Relaxed surfaces of RuCuZn2 (Cmcm)

Miller indices refer to the conventional cell with roughly a = 5.5 Å, b = 8.8 Å, c = 4.3 Å. A slab's termination, or an adsorbate's site, needn't be the most stable one. Unless it was free, the lattice is the bulk crystal's, which may come from another functional.

A (110) slab (6 Cu, 6 Ru and 12 Zn atoms), relaxed in r2SCAN:
24
Lattice="4.2381 0 0 0 5.1732 0 0 0 27.2099" pbc="T T F"
Zn 3.179 1.41 7.26
Cu 3.179 4.145 7.48
Zn 1.06 2.916 7.991
Ru 1.06 0.343 8.285
Ru 3.179 2.577 9.554
Zn 3.179 0.009 9.743
Cu 1.06 3.98 10.495
Zn 1.06 1.475 10.597
Zn 3.179 3.686 11.904
Cu 3.179 1.173 12.013
Zn 1.06 0.023 12.85
Ru 1.06 2.622 12.948
Ru 3.179 4.719 14.262
Zn 3.179 2.145 14.36
Cu 1.06 0.994 15.197
Zn 1.06 3.654 15.306
Zn 3.179 0.692 16.613
Cu 3.179 3.361 16.715
Zn 1.06 2.158 17.467
Ru 1.06 4.763 17.655
Ru 3.179 1.825 18.925
Zn 3.179 4.424 19.219
Cu 1.06 3.195 19.73
Zn 1.06 0.757 19.95

A (010) slab (6 Cu, 6 Ru and 12 Zn atoms), relaxed in r2SCAN:
24
Lattice="4.2381 0 0 0 5.5766 0 0 0 25.7076" pbc="T T F"
Zn 1.06 1.422 7.175
Zn 1.06 4.154 7.175
Cu 3.179 0 7.631
Ru 3.179 2.788 7.689
Cu 1.06 2.788 9.345
Ru 1.06 0 9.356
Zn 3.179 1.416 9.807
Zn 3.179 4.161 9.807
Zn 1.06 1.424 11.54
Zn 1.06 4.153 11.54
Ru 3.179 0 11.954
Cu 3.179 2.788 12.052
Cu 1.06 0 13.655
Ru 1.06 2.788 13.754
Zn 3.179 1.364 14.168
Zn 3.179 4.212 14.168
Zn 1.06 1.373 15.9
Zn 1.06 4.204 15.9
Cu 3.179 0 16.363
Ru 3.179 2.788 16.352
Ru 1.06 0 18.019
Cu 1.06 2.788 18.077
Zn 3.179 1.366 18.533
Zn 3.179 4.211 18.533

A (001) slab (6 Cu, 6 Ru and 12 Zn atoms), relaxed in r2SCAN:
24
Lattice="5.1732 0 0 -2.1676 4.6972 0 0 0 25.0153" pbc="T T F"
Zn 0.064 1.556 7.114
Zn 1.62 3.987 7.114
Cu -0.994 3.946 7.229
Ru 2.646 1.617 7.342
Cu 4.039 0.726 9.34
Ru 0.463 3.014 9.259
Zn 1.488 0.638 9.362
Zn 3.05 3.079 9.362
Zn -0.025 1.628 11.423
Zn 1.517 4.038 11.423
Ru 2.549 1.679 11.472
Cu -1.022 3.964 11.468
Cu 4.028 0.733 13.547
Ru 0.457 3.018 13.544
Zn 1.489 0.659 13.592
Zn 3.031 3.069 13.592
Zn -0.044 1.619 15.653
Cu -1.033 3.971 15.675
Zn 1.518 4.059 15.653
Ru 2.542 1.684 15.757
Ru 0.359 3.08 17.674
Cu 4 0.751 17.787
Zn 1.386 0.71 17.901
Zn 2.941 3.142 17.901

A (130) slab (8 Cu, 8 Ru and 16 Zn atoms), relaxed in r2SCAN:
32
Lattice="4.2381 0 0 0 9.4318 0 0 0 24.8704" pbc="T T F"
Zn 1.06 4.472 7.454
Cu 3.179 5.841 7.478
Zn 3.179 8.15 8.363
Zn 1.06 2.099 8.613
Ru 3.179 3.538 8.551
Ru 1.06 6.722 8.787
Cu 3.179 1.095 9.639
Zn 1.06 9.094 9.761
Zn 3.179 5.711 9.925
Cu 1.06 4.29 10.033
Ru 3.179 8.07 10.928
Zn 3.179 3.298 11.072
Ru 1.06 1.828 11.228
Zn 1.06 6.562 11.351
Zn 3.179 0.834 12.279
Cu 1.06 8.805 12.401
Cu 3.179 5.572 12.47
Zn 1.06 4.112 12.592
Zn 3.179 7.815 13.519
Ru 3.179 3.117 13.643
Zn 1.06 1.648 13.798
Ru 1.06 6.307 13.942
Cu 3.179 0.656 14.837
Zn 1.06 8.666 14.946
Zn 3.179 5.284 15.11
Cu 1.06 3.85 15.231
Ru 3.179 7.655 16.084
Ru 1.06 1.408 16.32
Zn 3.179 2.847 16.257
Zn 1.06 6.227 16.507
Zn 3.179 0.473 17.417
Cu 1.06 8.536 17.392
